Relaxed structures from a DFT study of Ge on Ga's site at the threading screw (c-type) dislocation in GaN (P63mc)

They can include metastable forms and reference structures, such as a clean host or a free molecule. Learned potentials proposed many of the starting structures, and made any amorphous part.

The defect in the dipole's cell (Ga335GeN336, charge +1), relaxed in r2SCAN:
672
Lattice="17.5781 -19.2567 2.5678 20.6375 19.2567 -2.5087 0 0 10.3674" pbc="T T T"
N 15.377 13.3 -1.382
N 16.964 10.536 -1.336
N 23.312 10.562 -1.304
N 24.894 13.328 -1.294
N 20.137 10.553 -1.242
N 18.542 13.314 -1.186
N 21.719 13.324 -1.162
N 23.288 16.093 -0.993
Ga 13.749 8.693 -0.915
Ga 26.521 8.729 -0.888
N 20.109 16.084 -0.949
Ga 15.346 11.443 -0.792
Ga 15.343 5.946 -0.658
Ga 24.92 5.988 -0.675
Ga 16.941 8.699 -0.682
Ga 23.329 8.727 -0.667
Ga 24.926 11.476 -0.734
Ga 20.136 8.716 -0.597
Ga 18.537 11.456 -0.616
Ga 21.732 11.469 -0.597
Ga 16.936 14.202 -0.562
Ga 18.54 5.962 -0.508
Ga 21.731 5.978 -0.511
Ga 20.13 14.211 -0.459
Ga 23.323 14.222 -0.511
N 4.248 3.241 -0.254
Ga 16.952 3.211 -0.327
Ga 20.141 3.225 -0.276
Ga 23.321 3.245 -0.34
Ga 18.521 16.957 -0.238
Ga 21.705 16.965 -0.227
Ga 12.197 0.46 0.018
Ga 15.384 0.465 -0.01
Ga 18.566 0.47 0.005
Ga 21.734 0.484 0.017
Ga 24.872 0.519 -0.001
N 32.809 3.208 0.004
N 7.495 3.231 0.055
N 9.263 0.387 0.232
Ga 2.634 2.289 0.229
Ga 5.829 2.287 0.349
Ga 23.379 -2.262 0.387
Ga 34.459 2.264 0.386
N 28.243 -3.166 0.483
Ga 13.825 -2.285 0.479
N 9.053 5.952 0.499
N 31.229 5.962 0.476
Ga 26.552 -2.23 0.624
Ga 31.255 2.265 0.665
N 29.578 3.208 0.652
N 10.621 8.707 0.695
N 29.656 8.729 0.734
Ga 24.977 -5.016 0.787
N 8.946 -3.146 0.772
N 10.739 3.214 0.804
N 7.428 -5.926 0.916
Ga 12.243 -5.024 0.904
Ga 10.633 -2.245 0.934
Ga 9.051 2.384 0.869
Ga 7.394 5.031 0.869
Ga 32.872 5.022 0.851
N 28.064 5.963 0.932
N 12.222 5.946 0.97
N 13.792 8.698 1.04
Ga 10.65 -7.77 1.138
Ga 26.566 -7.784 1.081
N 31.349 -3.184 1.09
Ga 8.985 7.778 1.148
N 26.485 8.73 1.067
Ga 28.141 -5 1.193
N 15.389 11.443 1.16
N 24.898 11.496 1.221
N 5.811 -3.164 1.312
N 26.495 3.174 1.347
Ga 29.711 5.026 1.316
N 15.371 5.921 1.299
N 24.903 5.955 1.28
N 16.963 8.689 1.273
N 23.313 8.721 1.287
N 18.552 11.464 1.337
Ga 9.063 -4.985 1.359
N 13.8 3.137 1.436
Ga 10.582 5.022 1.388
N 18.551 5.934 1.447
N 21.73 5.948 1.444
N 20.137 8.707 1.357
N 21.724 11.48 1.356
N 16.973 14.222 1.389
N 23.307 14.253 1.443
Ga 7.478 -7.77 1.495
Ga 29.734 -7.799 1.45
N 34.507 -3.173 1.518
Ga 29.697 -2.188 1.526
Ga 12.162 7.784 1.536
Ga 28.115 7.804 1.545
N 20.136 14.236 1.494
N 16.972 3.165 1.63
N 23.332 3.183 1.617
Ga 13.754 10.531 1.65
Ga 31.317 -5.065 1.691
N 7.161 -0.371 1.659
N 28.24 0.366 1.731
N 20.153 3.179 1.68
Ga 26.523 10.566 1.714
N 18.544 16.992 1.714
N 21.71 17.001 1.728
Ga 5.876 -5.031 1.781
N 4.162 -0.39 1.802
Ga 26.528 5.059 1.819
Ga 15.346 7.779 1.84
Ga 24.93 7.811 1.848
Ga 15.368 13.252 1.846
Ga 7.396 -2.253 1.884
N 1.019 -0.41 1.852
N 32.866 -0.381 1.88
N 36.061 -0.414 1.924
N 15.414 0.394 1.946
Ga 28.125 2.303 1.853
Ga 13.751 5.025 1.867
Ga 16.952 10.523 1.895
Ga 23.335 10.559 1.925
Ga 24.93 13.318 1.934
N 12.25 0.289 1.973
N 18.589 0.418 1.961
N 21.775 0.426 1.975
N 24.976 0.415 1.962
Ga 18.545 7.789 1.998
Ga 21.738 7.804 2.001
Ga 20.142 10.544 1.988
Ga 18.547 13.282 2.042
N 29.523 -0.277 2.062
Ga 12.23 2.217 2.052
Ga 16.949 5.04 2.097
Ga 23.336 5.061 2.086
Ga 21.736 13.301 2.067
N 18.608 -16.024 2.248
Ga 4.249 -2.279 2.184
Ga 32.918 -2.286 2.165
N 2.619 2.351 2.185
Ga 20.144 5.051 2.163
Ga 23.323 16.057 2.234
N 15.394 -16.036 2.304
N 17.018 -2.338 2.276
N 20.212 -2.326 2.262
N 23.418 -2.321 2.347
Ga 8.805 0.342 2.305
Ga 15.38 2.286 2.316
Ga 24.936 2.317 2.289
N 34.442 2.338 2.345
N 5.805 2.381 2.299
Ga 20.131 16.04 2.28
N 13.837 -2.363 2.43
Ga 18.562 2.299 2.397
Ga 21.749 2.31 2.398
N 17 -13.292 2.5
N 20.212 -13.284 2.507
N 18.615 -5.071 2.483
N 21.815 -5.062 2.534
N 18.609 -10.55 2.603
N 17.011 -7.814 2.627
N 20.215 -7.806 2.615
N 15.419 -5.082 2.581
N 26.653 -2.333 2.602
Ga 2.602 0.463 2.586
Ga 5.717 0.475 2.58
N 31.235 2.419 2.646
N 13.789 -13.295 2.652
N 23.426 -13.288 2.688
N 15.403 -10.555 2.681
N 21.817 -10.544 2.681
N 25.014 -5.046 2.742
Ga 13.845 -0.461 2.75
Ga 17.005 -0.455 2.698
Ga 20.181 -0.445 2.704
Ga 23.367 -0.43 2.735
Ga 34.486 0.445 2.696
Ga 31.357 0.546 2.703
Ga 37.658 0.454 2.667
Ga 17.017 -16.974 2.801
N 13.812 -7.818 2.792
N 23.417 -7.798 2.755
Ga 26.57 -0.42 2.762
N 8.965 2.27 2.825
N 7.423 5.062 2.823
N 32.848 5.076 2.807
N 12.199 -10.541 2.908
N 25.018 -10.548 2.914
N 12.232 -5.092 2.857
N 10.678 -2.423 2.894
N 26.605 -7.794 3.037
Ga 18.616 -3.202 2.977
Ga 21.803 -3.189 3.016
Ga 4.204 3.214 2.972
Ga 15.418 -14.228 3.124
Ga 18.608 -14.221 3.057
Ga 21.794 -14.219 3.143
N 10.609 -7.773 3.095
N 28.203 -5.058 3.149
Ga 15.444 -3.212 3.064
Ga 10.716 -0.536 3.104
N 9.034 7.77 3.106
Ga 17.016 -11.472 3.234
Ga 20.203 -11.465 3.237
Ga 17.028 -5.962 3.201
Ga 20.209 -5.952 3.181
Ga 25.002 -3.164 3.194
Ga 32.878 3.201 3.229
Ga 15.431 -8.721 3.338
Ga 18.614 -8.713 3.254
Ga 21.798 -8.706 3.321
Ga 23.391 -5.941 3.311
N 9.009 -4.992 3.32
Ga 7.379 3.18 3.267
N 29.632 5.032 3.276
Ga 13.828 -11.47 3.385
Ga 23.385 -11.467 3.399
N 29.785 -7.795 3.406
Ga 13.853 -5.975 3.38
Ga 12.302 -3.242 3.361
N 10.627 4.972 3.35
Ga 24.974 -8.711 3.537
N 7.433 -7.756 3.453
N 29.942 -2.49 3.453
N 12.204 7.754 3.495
N 28.068 7.795 3.501
Ga 12.239 -8.705 3.567
Ga 26.554 -5.951 3.608
N 31.414 -5.085 3.631
N 13.789 10.53 3.606
Ga 10.651 -11.466 3.68
Ga 10.655 -5.934 3.723
N 5.843 -4.981 3.739
Ga 28.192 -3.23 3.707
Ga 8.98 5.925 3.724
Ga 31.29 5.947 3.702
N 26.487 10.564 3.669
N 7.428 -2.172 3.843
N 27.96 2.246 3.809
N 13.796 4.986 3.825
N 26.464 5.039 3.774
N 15.376 7.765 3.796
N 24.896 7.801 3.802
N 16.962 10.538 3.849
N 15.367 13.307 3.807
Ga 9.064 -8.695 3.899
Ga 28.147 -8.716 3.87
Ga 29.624 3.218 3.892
Ga 10.572 8.697 3.922
N 20.137 10.553 3.942
N 23.312 10.562 3.879
N 24.894 13.328 3.889
Ga 29.742 -5.971 4.036
Ga 9.079 -3.166 3.976
N 12.242 2.176 3.996
Ga 10.565 3.136 3.997
N 23.306 5.039 4.039
N 18.552 7.781 3.951
N 21.725 7.795 3.954
Ga 29.703 8.721 3.961
N 18.543 13.312 3.997
N 21.72 13.324 4.022
Ga 7.478 -5.93 4.143
N 32.983 -2.274 4.105
N 4.253 -2.233 4.14
Ga 29.724 -0.714 4.126
N 16.967 5.012 4.051
N 20.14 5.028 4.116
N 24.875 2.283 4.24
Ga 12.153 5.929 4.197
Ga 28.105 5.976 4.162
N 20.113 16.083 4.236
N 23.29 16.093 4.191
N 15.383 2.246 4.269
Ga 13.748 8.694 4.268
Ga 26.521 8.729 4.296
Ga 31.387 -3.308 4.394
N 18.559 2.265 4.351
N 21.728 2.276 4.352
Ga 15.342 11.447 4.386
Ga 24.926 11.476 4.45
Ga 5.896 -3.176 4.536
N 2.643 0.501 4.539
N 5.848 0.536 4.513
Ga 15.343 5.947 4.525
Ga 24.921 5.987 4.509
Ga 16.94 8.7 4.501
Ga 23.329 8.727 4.517
N 34.492 0.479 4.647
N 37.67 0.49 4.62
Ga 26.504 3.254 4.574
Ga 20.135 8.715 4.587
Ga 18.537 11.456 4.567
Ga 21.732 11.469 4.586
Ga 16.938 14.203 4.612
Ga 34.529 -3.235 4.746
N 13.777 -0.51 4.706
N 16.979 -0.491 4.653
N 20.161 -0.482 4.658
N 23.318 -0.477 4.688
N 26.407 -0.474 4.723
N 31.301 0.4 4.655
Ga 13.742 3.197 4.659
Ga 18.54 5.962 4.675
Ga 21.732 5.978 4.673
Ga 20.13 14.21 4.724
Ga 23.323 14.221 4.672
N 17.004 -16.919 4.757
Ga 23.322 3.245 4.844
N 18.604 -3.227 4.932
Ga 7.506 -0.403 4.897
Ga 28.013 0.509 4.938
N 4.249 3.242 4.93
Ga 16.952 3.211 4.857
Ga 20.142 3.225 4.908
Ga 18.522 16.956 4.94
N 18.604 -14.175 5.011
N 15.395 -3.233 5.02
N 21.812 -3.221 4.973
Ga 4.259 -0.449 5.036
Ga 21.707 16.965 4.957
N 15.404 -14.183 5.079
N 21.803 -14.165 5.097
N 20.217 -5.963 5.135
Ga 1.059 -0.461 5.08
Ga 32.894 -0.498 5.083
Ga 36.089 -0.475 5.148
N 10.464 -0.406 5.084
N 17.007 -11.444 5.188
N 20.211 -11.437 5.19
N 18.612 -8.703 5.207
N 17.008 -5.968 5.155
N 25.028 -3.212 5.156
Ga 12.197 0.459 5.202
Ga 15.384 0.465 5.174
Ga 18.567 0.469 5.189
Ga 21.736 0.484 5.201
Ga 24.877 0.519 5.182
N 7.496 3.232 5.239
N 32.811 3.209 5.19
N 13.804 -11.445 5.34
N 15.406 -8.706 5.293
N 21.819 -8.702 5.275
N 13.797 -5.964 5.337
N 23.426 -5.959 5.268
N 12.167 -3.207 5.324
N 23.414 -11.446 5.354
N 9.264 0.388 5.415
Ga 2.635 2.289 5.412
Ga 15.42 -16.059 5.531
Ga 18.604 -16.049 5.476
N 12.199 -8.703 5.524
N 25.021 -8.713 5.494
Ga 17.008 -2.285 5.505
Ga 20.196 -2.279 5.49
Ga 5.829 2.287 5.533
N 10.607 -11.465 5.637
N 26.626 -5.952 5.568
Ga 23.384 -2.261 5.571
Ga 34.462 2.264 5.57
Ga 17.013 -13.302 5.729
Ga 20.196 -13.294 5.736
N 10.59 -5.936 5.682
Ga 18.612 -5.035 5.713
N 28.26 -3.165 5.671
Ga 13.825 -2.285 5.662
N 9.054 5.954 5.683
N 31.229 5.962 5.66
Ga 18.609 -10.544 5.833
N 28.2 -8.724 5.828
Ga 20.206 -7.787 5.845
Ga 15.427 -5.039 5.811
Ga 21.799 -5.028 5.763
Ga 26.567 -2.231 5.804
Ga 31.257 2.253 5.839
N 29.582 3.206 5.836
Ga 13.834 -13.3 5.879
Ga 23.378 -13.301 5.914
Ga 15.425 -10.547 5.911
Ga 21.795 -10.541 5.91
N 9.02 -8.7 5.855
Ga 17.02 -7.791 5.858
N 10.624 8.711 5.879
N 29.656 8.728 5.918
Ga 13.833 -7.791 6.022
Ga 23.391 -7.784 5.983
N 29.793 -5.95 5.997
Ga 24.98 -5.015 5.97
N 8.946 -3.146 5.956
N 10.739 3.215 5.988
Ga 32.872 5.021 6.035
Ga 24.979 -10.553 6.142
Ga 12.239 -10.544 6.135
N 7.429 -5.926 6.099
Ga 12.243 -5.023 6.088
Ga 10.633 -2.245 6.118
Ga 9.051 2.385 6.053
Ga 7.395 5.033 6.053
N 28.065 5.962 6.116
N 12.222 5.947 6.154
N 13.792 8.702 6.224
Ga 10.65 -7.77 6.322
Ga 26.567 -7.783 6.265
N 31.365 -3.164 6.332
Ga 8.987 7.78 6.331
N 26.486 8.73 6.251
N 15.384 11.453 6.341
Ga 28.147 -4.999 6.37
N 24.898 11.496 6.405
Ga 9.063 -4.984 6.543
N 5.812 -3.164 6.495
N 26.5 3.168 6.531
Ga 29.712 5.023 6.5
N 15.371 5.922 6.482
N 24.905 5.953 6.464
N 16.961 8.692 6.456
N 20.137 8.707 6.54
N 23.314 8.72 6.471
N 18.551 11.464 6.521
N 21.724 11.48 6.54
Ga 29.737 -7.795 6.629
N 13.8 3.137 6.62
Ga 10.582 5.023 6.572
N 18.551 5.935 6.63
N 21.73 5.947 6.628
N 16.977 14.223 6.568
N 23.307 14.253 6.627
Ga 7.478 -7.77 6.679
N 34.517 -3.174 6.705
Ga 29.728 -2.193 6.705
Ga 12.163 7.785 6.72
Ga 28.115 7.804 6.728
N 20.135 14.237 6.677
N 7.162 -0.371 6.842
N 16.972 3.166 6.814
N 23.334 3.182 6.801
Ga 13.756 10.533 6.837
Ga 31.318 -5.032 6.855
N 28.25 0.348 6.922
N 20.154 3.179 6.864
Ga 26.523 10.566 6.897
N 18.529 16.992 6.896
N 21.705 17.001 6.912
Ga 5.876 -5.031 6.965
N 1.021 -0.41 7.035
N 4.163 -0.391 6.986
Ga 28.131 2.293 7.034
Ga 26.53 5.055 7.002
Ga 15.346 7.78 7.024
Ga 24.931 7.81 7.031
Ga 15.39 13.247 7.042
Ga 7.397 -2.253 7.068
N 32.878 -0.39 7.062
N 36.066 -0.414 7.106
N 15.414 0.394 7.13
N 18.59 0.418 7.145
N 24.979 0.413 7.146
Ga 13.751 5.025 7.051
Ga 16.951 10.525 7.079
Ga 23.335 10.559 7.109
Ga 24.929 13.318 7.117
N 12.251 0.289 7.157
N 21.776 0.425 7.158
Ga 12.23 2.218 7.235
Ga 18.544 7.79 7.181
Ga 21.739 7.804 7.185
Ga 20.142 10.544 7.172
Ga 18.551 13.28 7.228
Ga 32.903 -2.301 7.301
N 29.522 -0.311 7.277
Ga 16.949 5.04 7.281
Ga 20.144 5.051 7.347
Ga 23.337 5.06 7.269
Ga 21.736 13.301 7.251
N 18.61 -16.023 7.432
Ga 4.25 -2.279 7.368
N 20.213 -2.326 7.446
N 2.619 2.351 7.368
Ga 23.321 16.057 7.417
N 15.396 -16.032 7.488
N 17.019 -2.338 7.46
N 23.423 -2.321 7.53
Ga 8.805 0.343 7.488
Ga 15.38 2.286 7.499
Ga 24.938 2.315 7.472
N 34.443 2.336 7.531
N 5.805 2.381 7.482
Ga 20.126 16.04 7.463
N 13.837 -2.363 7.614
Ga 18.563 2.299 7.581
Ga 21.75 2.309 7.582
N 17.001 -13.291 7.684
N 20.213 -13.284 7.691
N 18.616 -5.071 7.667
N 21.817 -5.061 7.718
N 13.789 -13.294 7.837
N 18.609 -10.549 7.787
N 17.012 -7.814 7.811
N 20.216 -7.806 7.798
N 15.42 -5.082 7.765
N 26.669 -2.338 7.79
Ga 2.603 0.463 7.77
Ga 5.718 0.474 7.764
Ga 37.66 0.453 7.849
N 31.234 2.406 7.823
N 23.427 -13.287 7.872
N 15.403 -10.555 7.865
N 21.818 -10.544 7.865
N 23.419 -7.797 7.938
N 25.018 -5.045 7.926
Ga 13.845 -0.461 7.933
Ga 17.005 -0.454 7.882
Ga 20.181 -0.445 7.887
Ga 23.368 -0.431 7.919
Ga 26.572 -0.422 7.944
Ga 34.487 0.44 7.871
Ga 31.367 0.532 7.876
Ga 17.018 -16.973 7.984
N 13.812 -7.818 7.975
N 12.232 -5.092 8.04
N 8.965 2.271 8.009
N 7.424 5.062 8.006
N 32.847 5.072 7.991
N 12.199 -10.541 8.091
N 25.02 -10.546 8.098
N 10.678 -2.423 8.078
Ga 18.609 -14.22 8.24
N 26.609 -7.79 8.221
Ga 15.444 -3.211 8.248
Ga 18.617 -3.202 8.16
Ga 21.805 -3.189 8.2
Ga 4.204 3.214 8.156
Ga 15.419 -14.226 8.307
Ga 21.795 -14.219 8.327
N 10.609 -7.773 8.279
N 28.212 -5.049 8.332
Ga 10.716 -0.536 8.287
N 9.034 7.769 8.289
Ga 17.017 -11.471 8.418
Ga 20.203 -11.465 8.42
Ga 18.615 -8.712 8.437
Ga 17.028 -5.962 8.385
Ga 20.21 -5.951 8.365
Ga 25.006 -3.165 8.377
Ga 32.874 3.195 8.409
Ga 15.431 -8.721 8.522
Ga 21.799 -8.706 8.505
Ga 23.392 -5.94 8.495
N 9.009 -4.992 8.504
Ga 12.302 -3.242 8.544
Ga 7.379 3.18 8.451
N 10.628 4.972 8.534
N 29.633 5.029 8.46
Ga 13.828 -11.47 8.569
Ga 23.386 -11.466 8.583
N 7.433 -7.756 8.636
N 29.795 -7.782 8.589
Ga 13.853 -5.975 8.564
Ga 24.977 -8.709 8.721
N 29.987 -2.484 8.711
N 12.205 7.754 8.678
N 28.068 7.794 8.685
Ga 12.239 -8.705 8.751
Ga 26.557 -5.947 8.791
N 13.79 10.53 8.791
Ga 10.651 -11.467 8.864
Ga 10.655 -5.934 8.906
N 5.843 -4.981 8.923
N 31.423 -5.029 8.851
Ga 28.187 -3.226 8.899
Ga 8.98 5.925 8.907
Ga 31.29 5.945 8.885
N 26.487 10.564 8.853
N 7.427 -2.172 9.027
N 27.956 2.246 8.99
N 13.796 4.986 9.008
N 26.463 5.04 8.957
N 15.377 7.765 8.979
N 24.896 7.802 8.986
Ga 9.064 -8.695 9.082
Ga 28.151 -8.711 9.053
Ga 29.623 3.215 9.074
N 18.552 7.781 9.134
N 21.725 7.795 9.138
Ga 10.571 8.696 9.106
Ga 29.703 8.72 9.145
Ga 29.731 -5.97 9.228
Ga 9.079 -3.165 9.16
N 12.242 2.177 9.18
Ga 10.565 3.136 9.18
N 16.967 5.012 9.235
N 23.306 5.039 9.222
Ga 7.478 -5.93 9.326
N 32.934 -2.318 9.278
N 4.25 -2.233 9.324
Ga 29.73 -0.686 9.35
N 20.14 5.028 9.3
Ga 28.105 5.975 9.345
N 24.873 2.283 9.423
Ga 12.153 5.929 9.381
N 15.383 2.246 9.453
N 18.559 2.265 9.535
N 21.728 2.276 9.535
Ge 31.391 -3.3 9.585
Ga 5.895 -3.176 9.72
N 2.641 0.501 9.723
N 5.847 0.536 9.697
N 16.978 -0.491 9.837
N 20.159 -0.483 9.841
N 31.304 0.405 9.833
N 34.486 0.466 9.826
N 37.667 0.488 9.804
Ga 13.742 3.197 9.842
Ga 26.501 3.257 9.757
N 17.005 -16.919 9.941
Ga 34.532 -3.248 9.934
N 13.777 -0.51 9.89
N 23.314 -0.478 9.871
N 26.397 -0.477 9.903
N 18.603 -3.227 10.116
Ga 7.506 -0.403 10.081
Ga 27.992 0.521 10.121
N 18.605 -14.175 10.195
N 15.394 -3.233 10.204
N 21.809 -3.221 10.156
Ga 4.258 -0.449 10.22
N 15.404 -14.184 10.263
N 21.803 -14.165 10.281
N 17.008 -5.968 10.339
N 20.216 -5.963 10.319
N 25.02 -3.214 10.337
Ga 1.057 -0.461 10.264
Ga 32.886 -0.479 10.286
Ga 36.088 -0.476 10.334
N 10.464 -0.406 10.268
N 17.007 -11.444 10.372
N 20.211 -11.437 10.373
N 18.612 -8.703 10.391
N 13.804 -11.446 10.524
N 23.414 -11.446 10.537
N 15.405 -8.707 10.476
N 21.819 -8.702 10.459
N 13.797 -5.964 10.52
N 23.425 -5.96 10.452
N 12.167 -3.207 10.508
Ga 15.419 -16.06 10.714
Ga 18.604 -16.049 10.66
N 12.199 -8.704 10.707
N 25.02 -8.713 10.677
N 26.624 -5.952 10.75
Ga 17.007 -2.285 10.689
Ga 20.194 -2.279 10.673
N 10.607 -11.467 10.821
Ga 17.013 -13.302 10.912
Ga 20.196 -13.294 10.92
N 10.59 -5.936 10.866
Ga 18.611 -5.035 10.896
Ga 21.798 -5.028 10.947
Ga 18.608 -10.544 11.017
N 9.02 -8.701 11.039
N 28.2 -8.725 11.01
Ga 17.019 -7.792 11.041
Ga 20.205 -7.787 11.028
Ga 15.426 -5.039 10.995
Ga 13.832 -13.303 11.062
Ga 23.378 -13.301 11.098
Ga 15.424 -10.548 11.094
Ga 21.795 -10.542 11.094
Ga 13.833 -7.792 11.206
Ga 23.391 -7.785 11.167
N 29.787 -5.954 11.176
Ga 24.979 -10.553 11.326
Ga 12.238 -10.545 11.318
